Relaxed structures: amorphous Ta68Zr22Sc10 oxide

A learned potential made each cell by melting and quenching, and DFT then relaxed it at 0 K.

A cell of the glass, with its volume free (O71Sc3Ta21Zr7), relaxed in r2SCAN+rVV10:
102
Lattice="11.1934 0 0 0 11.1934 0 0 0 11.1934" pbc="T T T"
Zr 2.307 5.346 0.018
O 6.62 0.085 0.454
O 9.274 6.6 0.461
Ta 0.136 10.477 0.702
O 2.124 3.279 0.916
O 4.129 10.63 0.899
O 7.267 4.837 1.123
O 9.637 0.059 1.334
Ta 5.663 6.358 1.337
O 8.011 9.191 1.265
O 7.862 1.903 1.732
O 4.898 2.016 1.651
Ta 6.501 3.131 1.738
O 4.938 4.659 1.844
Ta 7.879 11.104 1.845
O 1.266 0.238 1.969
O 2.551 5.512 2.047
Ta 8.829 5.689 2.074
O 4.592 7.792 2.051
O 11.115 9.15 2.06
O 9.85 4.166 2.155
Zr 3.425 3.322 2.378
Ta 4.327 9.67 2.427
O 7.064 6.794 2.625
O 5.996 10.255 3.006
O 9.707 7.082 3.128
O 1.539 7.611 3.513
O 3.021 1.696 3.551
O 6.432 3.385 3.558
O 3.043 10.2 3.641
O 8.019 0.187 3.756
Ta 1.527 0.444 3.809
Ta 11.007 8.393 3.814
O 11.013 1.523 3.867
O 0.515 5.037 3.934
Ta 2.147 5.831 3.861
Zr 10.193 3.493 4.128
O 3.202 4.135 4.203
O 8.543 5.2 4.213
O 9.192 9.138 4.441
O 0.4 10.177 4.507
Zr 8.015 7.328 4.638
O 5.384 0.86 4.925
Sc 9.754 11.146 4.905
Ta 6.583 10.702 5.039
O 3.508 6.639 5.111
O 6.304 8.658 5.095
O 8.641 2.709 5.207
Zr 7.008 4.155 5.419
O 6.341 6.157 5.437
Zr 3.873 2.268 5.483
O 11.082 7.478 5.591
O 1.849 1.138 5.682
O 0.107 3.537 5.785
O 5.259 3.506 6.081
Ta 4.894 7.383 6.15
O 8.135 11.141 6.18
O 8.535 7.511 6.544
O 10.504 0.873 6.594
O 3.994 8.987 6.564
O 2.584 3.397 6.727
Ta 0.666 2.152 6.864
O 6.065 10.373 6.966
O 3.998 1.048 7.13
Sc 8.729 1.901 7.138
O 7.68 3.855 7.372
Ta 10.469 7.791 7.359
Sc 7.735 9.209 7.535
O 9.772 9.451 7.628
O 4.007 6.26 7.68
O 6.091 7.636 7.813
Ta 4.267 10.583 7.776
Ta 2.728 4.825 7.879
O 0.983 5.304 7.941
O 10.275 2.998 8.025
O 1.008 8.14 8.122
O 2.547 10.277 8.53
O 1.453 2.082 8.597
O 7.537 1.689 8.706
O 9.848 6.573 8.71
Zr 10.377 4.661 9.106
O 5.913 5.017 9.108
Ta 7.13 3.444 9.213
Ta 5.396 6.805 9.393
O 5.132 11.053 9.425
O 4.02 8.231 9.498
Ta 2.157 8.656 9.516
O 7.726 8.911 9.472
O 3.002 4.164 9.588
O 8.637 4.083 10.034
O 0.564 4.133 10.447
O 1.651 6.963 10.436
Ta 1.542 2.293 10.451
O 3.228 1.47 10.594
O 6.007 2.642 10.712
O 10.19 9.314 10.701
O 0.313 1.002 10.857
O 6.561 7.132 10.947
Ta 5.025 0.89 10.976
O 4.281 6.099 10.998
Ta 8.655 8.326 10.952
O 1.637 9.65 11.01

A cell of the glass, with its volume free (O71Sc3Ta21Zr7), relaxed in r2SCAN+rVV10:
102
Lattice="11.0879 0 0 0 11.0879 0 0 0 11.0879" pbc="T T T"
Sc 10.804 2.926 0.02
Ta 7.343 5.93 0.055
Ta 5.069 9.793 0.204
O 1.179 10.074 0.15
O 4.484 7.961 0.355
O 9.6 9.644 0.431
O 8.092 1.425 0.483
O 4.775 2.659 0.456
Ta 1.965 0.641 0.583
O 3.3 4.998 0.589
O 7.229 4.064 0.694
O 1.726 2.705 0.869
O 3.718 10.766 0.912
O 9.076 6.309 0.967
O 0.506 5.006 1.055
O 0.192 7.667 1.194
Zr 5.201 4.242 1.406
O 11.06 1.069 1.558
O 9.74 3.385 1.691
O 6.321 6.247 1.805
O 6.125 9.878 1.828
Ta 9.813 8.539 1.937
Ta 2.108 4.24 2.008
Zr 7.943 2.626 2.064
O 7.993 8.269 2.576
O 2.093 0.416 2.657
Zr 10.187 5.187 2.66
O 2.469 6.042 2.795
O 6.162 3.249 2.995
O 3.667 3.577 2.967
O 10.393 9.898 3.11
O 7.765 0.948 3.182
O 8.197 4.954 3.225
Ta 0.244 0.44 3.287
O 4.966 0.797 3.369
O 0.779 4.018 3.4
Ta 7.37 6.659 3.389
O 10.2 7.079 3.488
Ta 6.472 10.68 3.52
O 2.729 8.672 4.166
O 10.618 1.889 4.36
Ta 4.933 2.537 4.372
Sc 3.29 10.626 4.359
Ta 2.529 6.878 4.456
O 5.918 6.96 4.509
O 5.189 9.724 4.684
O 1.231 10.818 4.845
O 10.053 4.932 4.886
O 7.66 9.973 4.954
O 8.31 7.293 5.118
O 3.41 1.632 5.194
Ta 0.084 3.454 5.274
O 0.954 6.419 5.334
O 6.248 1.649 5.518
O 3.661 5.994 5.594
Ta 10.154 6.933 5.588
O 5.233 3.858 5.765
O 1.844 3.572 5.857
Zr 6.565 8.418 5.922
O 10.912 8.578 6.107
O 10.123 0.054 6.413
O 2.836 10.203 6.622
Ta 0.636 10.31 6.645
Sc 8.239 10.774 6.784
O 4.688 8.091 6.898
Ta 2.636 2.204 7.012
O 10.451 3.354 7.024
Zr 5.003 5.732 7.061
O 6.141 10.21 7.177
O 1.243 1.083 7.271
Ta 6.262 2.65 7.254
O 7.726 3.854 7.288
O 9.59 6.14 7.314
O 6.789 6.695 7.333
O 8.258 8.793 7.381
Ta 4.388 9.779 7.616
O 7.617 1.29 7.716
O 4.381 1.501 7.702
O 5.123 4.041 8.187
Ta 9.339 4.085 8.387
O 2.602 3.314 8.516
Ta 8.332 7.31 8.529
O 0.522 9.792 8.525
O 3.994 6.389 8.673
O 9.028 10.873 9.188
O 6.241 2.273 9.33
O 8.201 5.4 9.445
O 4.199 9.569 9.437
O 9.099 2.635 9.53
O 9.951 7.692 9.499
Zr 4.194 2.611 9.628
O 10.731 4.604 9.71
Ta 7.66 1.033 9.797
O 2.94 1.119 10.13
O 7.234 7.606 10.115
Ta 10.725 10.416 10.063
O 0.234 1.111 10.206
O 1.902 6.861 10.254
O 6.37 10.796 10.286
Ta 3.738 6.527 10.478
O 5.467 5.461 10.673
Zr 0.03 6.477 10.657

A cell of the glass, with its volume free (O69Sc3Ta21Zr6), relaxed in r2SCAN+rVV10:
99
Lattice="10.8266 0 0 0 10.8266 0 0 0 10.8266" pbc="T T T"
O 7.409 10.118 0.219
O 4.407 9.11 0.326
O 2.424 6.775 0.35
O 5.413 4.104 0.47
Ta 2.11 4.875 0.508
Ta 8.85 0.484 0.611
Ta 6.287 8.657 0.737
O 8.732 4.725 0.758
Ta 9.368 6.454 0.839
Sc 3.211 1.179 0.852
O 9.96 2.262 0.916
O 7.874 7.559 0.932
O 7.378 2.062 1.071
O 5.388 6.831 1.181
O 2.015 2.745 1.327
Zr 1.754 8.646 1.439
O 0.48 4.776 1.464
O 0.022 7.384 1.637
O 1.963 10.761 1.696
O 5.019 0.927 1.903
O 3.336 4.97 1.985
Ta 5.181 5.198 1.988
Ta 0.35 2.896 2.169
O 8.827 0.217 2.504
O 6.125 9.259 2.525
Ta 6.373 2.231 2.672
O 6.819 4.364 2.73
O 3.4 9.226 2.858
O 0.534 9.147 3.033
O 9.09 6.11 3.106
O 2.125 7.099 3.138
O 0.261 1.322 3.336
O 4.737 3.126 3.296
Ta 4.997 10.42 3.523
O 10.155 3.768 3.614
Zr 10.772 7.235 3.753
O 7.987 2.589 3.865
O 1.74 3.372 3.904
O 4.963 6.393 3.87
Zr 1.525 10.598 3.879
Ta 8.367 4.564 3.98
O 3.353 0.837 4.101
O 6.355 0.814 4.06
Ta 3.536 7.752 4.168
Zr 9.279 0.944 4.406
Ta 3.374 2.764 4.783
O 0.614 5.744 4.916
O 4.822 9.205 4.933
O 9.481 8.205 4.99
O 2.134 8.864 5.167
O 10.798 10.48 5.243
O 6.99 5.14 5.273
Ta 0.441 3.902 5.401
O 3.924 4.46 5.355
O 9.219 4.482 5.744
Ta 5.217 5.746 5.83
O 10.212 2.247 5.852
O 3.528 6.954 5.985
O 4.607 1.953 6.102
O 8.576 0.183 6.169
O 1.972 2.787 6.258
Ta 9.692 9.319 6.496
O 6.048 7.292 6.619
O 7.502 2.466 6.994
O 0.302 8.092 7.107
Ta 2.349 8.372 7.071
O 0.717 4.616 7.238
O 5.814 4.672 7.339
Ta 5.888 1.584 7.358
Ta 7.934 4.616 7.413
O 8.116 8.815 7.507
O 6.019 10.572 7.525
Zr 9.455 1.573 7.727
O 8.814 6.15 7.722
O 1.991 10.093 7.726
Ta 6.257 8.696 7.811
O 3.577 3.88 7.897
O 4.129 8.653 7.964
O 10.318 10.523 8.059
Sc 0.06 6.321 8.328
Ta 1.824 3.463 8.372
O 9.259 3.591 8.421
O 2.113 7.069 8.429
O 0.653 1.901 8.601
O 5.364 2.196 9
Ta 4.99 4.207 9.287
O 7.017 4.375 9.267
Ta 1.095 10.701 9.346
O 4.526 5.985 9.432
O 8.557 1.353 9.61
O 1.055 4.784 9.606
O 6.148 8.111 9.56
Zr 3.702 7.759 9.798
O 2.576 0.893 9.869
O 10.021 6.82 9.998
O 3.154 3.64 10.191
O 1.797 9.109 10.224
Sc 8.303 3.292 10.352
O 10.464 10.586 10.755

A cell of the glass, with its volume free (O71Sc3Ta21Zr7), relaxed in r2SCAN+rVV10:
102
Lattice="11.0952 0 0 0 11.0952 0 0 0 11.0952" pbc="T T T"
Zr 10.704 8.363 0.016
O 4.547 2.179 0.321
Sc 2.861 6.869 0.291
O 1.93 0.99 0.499
O 0.686 6.707 0.68
Zr 2.744 10.16 0.677
Ta 0.816 2.44 0.765
O 6.72 8.909 1.098
O 0.689 9.728 1.103
O 7.076 6.052 1.191
O 9.437 8.827 1.557
O 6.689 1.743 1.672
O 4.259 11.003 1.71
O 2.984 8.477 1.927
O 2.74 5.665 2.023
O 0.589 3.844 2.095
O 8.492 11.086 2.089
O 10.998 1.43 2.249
Ta 4.534 1.675 2.237
O 9.707 6.129 2.202
O 4.727 3.735 2.428
Ta 0.496 5.804 2.433
Zr 10.568 10.578 2.463
Ta 7.835 9.211 2.565
Ta 7.965 5.54 2.778
O 8.524 3.777 2.862
O 2.907 1.825 3.181
Ta 7.539 1.181 3.418
O 0.994 7.296 3.403
Ta 3.915 5.062 3.45
O 7.246 7.682 3.519
Sc 10.447 2.821 3.666
O 5.515 1.108 3.783
O 1.012 10.21 3.758
Ta 2.699 8.326 3.85
O 9.645 9.402 4.032
O 7.041 10.429 3.964
O 6.253 5.352 4.119
O 3.926 6.928 4.139
O 9.238 1.248 4.159
O 2.338 4.342 4.203
O 10.863 4.939 4.205
O 3.693 9.803 4.354
O 8.553 6.112 4.682
O 0.899 2.092 4.846
O 7.075 2.665 4.782
Ta 2.763 2.545 4.968
O 4.413 3.763 5.1
Ta 0.045 9.458 5.252
Zr 5.237 10.642 5.29
Ta 6.724 7.111 5.486
O 1.597 8.428 5.543
O 5.803 8.66 5.641
O 4.044 1.259 5.701
Ta 6.203 3.969 5.736
Ta 9.748 5.059 5.729
O 9.93 3.168 5.865
O 0.088 11.015 6.372
O 5.597 5.936 6.521
O 7.932 4.599 6.66
O 6.57 0.091 6.781
Zr 0.255 2.129 6.844
O 2.299 2.515 6.894
O 7.896 7.435 6.923
O 10.175 8.798 6.88
O 10.59 6.107 6.953
O 5.944 3.217 7.487
O 4.2 10.527 7.463
O 3.53 4.78 7.611
Sc 4.349 1.576 7.699
O 3.887 7.743 7.94
O 0.514 3.709 8.103
Zr 9.381 7.172 8.239
Ta 10.851 10.06 8.239
O 8.849 10.719 8.211
O 1.642 10.081 8.295
Ta 6.967 10.692 8.534
O 11.01 1.024 8.564
O 8.62 2.426 8.607
Ta 7.622 4.126 8.597
Ta 4.519 6.098 8.559
Ta 3.343 9.415 8.732
Ta 2.263 3.865 8.826
O 9.015 5.23 8.977
O 6.364 5.667 9.047
O 10.97 8.232 9.077
O 6.502 9.027 9.127
O 5.751 1.038 9.153
O 3.315 2.392 9.15
Ta 9.466 1.111 9.742
O 3.013 5.528 9.783
O 8.75 7.619 10.196
O 3.999 10.386 10.167
O 10.32 10.411 10.179
O 7.733 0.468 10.401
O 6.94 3.474 10.361
O 4.772 7.112 10.434
O 2.297 8.541 10.375
O 1.478 3.666 10.622
Zr 6.751 7.455 10.795
Ta 6.265 1.858 10.853
O 10.193 2.241 11.014

A cell of the glass, with its volume free (O71Sc3Ta21Zr7), relaxed in r2SCAN+rVV10:
102
Lattice="11.1067 0 0 0 11.1067 0 0 0 11.1067" pbc="T T T"
Ta 2.08 5.546 0.013
Zr 8.58 4.569 0.278
O 2.377 1.09 0.411
Sc 7.26 10.472 0.543
O 10.048 3.039 0.612
O 6.394 4.77 0.578
Ta 4.436 8.178 0.577
Ta 0.786 2.275 0.743
O 3.871 4.706 0.717
O 0.456 9.914 0.711
O 6.138 0.963 0.894
O 9.128 0.341 0.98
O 0.446 5.616 1.07
O 2.85 6.81 1.249
O 4.193 10.979 1.427
Zr 2.226 10.487 1.86
O 9.033 5.411 2.112
O 5.565 7.485 2.056
O 10.193 8.087 2.089
Ta 5.174 4.44 2.236
O 7.892 9.377 2.224
Zr 10.072 10.111 2.207
O 0.583 0.926 2.277
O 4.684 2.651 2.388
O 1.22 3.298 2.539
O 3.349 8.907 2.455
Ta 10.726 6.405 2.558
Ta 5.189 0.803 2.779
O 7.125 1.169 3.244
O 3.008 0.735 3.344
O 9.094 3.013 3.415
O 6.649 4.497 3.365
O 4.007 5.313 3.352
Zr 3.226 7.168 3.416
Ta 6.684 8.363 3.408
O 1.218 6.797 3.537
O 0.785 9.875 3.481
O 5.598 10.167 3.545
Ta 1.649 2.001 3.776
O 9.665 11.03 4.025
Zr 8.481 4.828 4.135
O 7.84 7.063 4.058
Ta 8.583 1.459 4.318
O 10.238 5.808 4.386
O 5.054 7.688 4.524
O 5.133 1.208 4.846
O 2.958 2.987 4.766
O 0.554 1.386 5.23
O 7.229 9.279 5.156
Ta 0.189 10.125 5.319
O 2.686 7.395 5.467
O 10.504 8.468 5.507
Ta 5.993 10.703 5.614
Sc 0.652 6.614 5.692
O 9.337 2.769 5.849
O 7.666 0.774 5.89
O 1.262 4.756 6.046
O 7.839 5.29 6.036
O 4.391 9.71 6.039
Ta 4.112 2.526 6.159
Sc 8.387 7.629 6.213
O 5.777 3.454 6.331
O 1.749 10.049 6.27
Ta 4.361 7.633 6.368
O 4.345 5.723 6.725
O 10.218 11.073 6.734
O 6.319 7.22 6.848
O 3.546 0.914 6.896
Ta 10.549 1.918 6.936
Ta 6.203 5.234 6.982
O 9.82 6.544 7.307
O 3.264 3.47 7.518
O 6.233 10.714 7.49
O 8.506 8.982 7.593
O 1.225 6.609 7.704
Ta 3.214 10.286 7.72
O 0.701 2.925 7.821
Ta 1.751 4.641 7.844
Zr 8.224 10.825 7.821
O 3.71 8.447 8.007
O 9.36 1.604 8.428
O 6.354 4.982 8.817
O 1.594 10.212 8.8
Ta 10.667 6.641 8.95
O 4.092 11.045 9.237
O 0.543 4.959 9.394
O 3.161 5.205 9.41
O 10.507 8.5 9.488
O 8.057 11.093 9.864
O 4.778 2.903 10.071
O 9.28 5.877 10.111
Ta 4.979 4.782 10.187
O 1.363 7.203 10.208
Ta 1.083 9.108 10.215
O 0.004 1.253 10.374
O 7.979 2.932 10.358
Ta 9.218 1.52 10.45
O 4.836 6.81 10.506
Zr 4.323 1.075 10.797
O 1.773 3.614 11.082
O 2.848 9.244 11.082
O 5.75 9.338 11.09
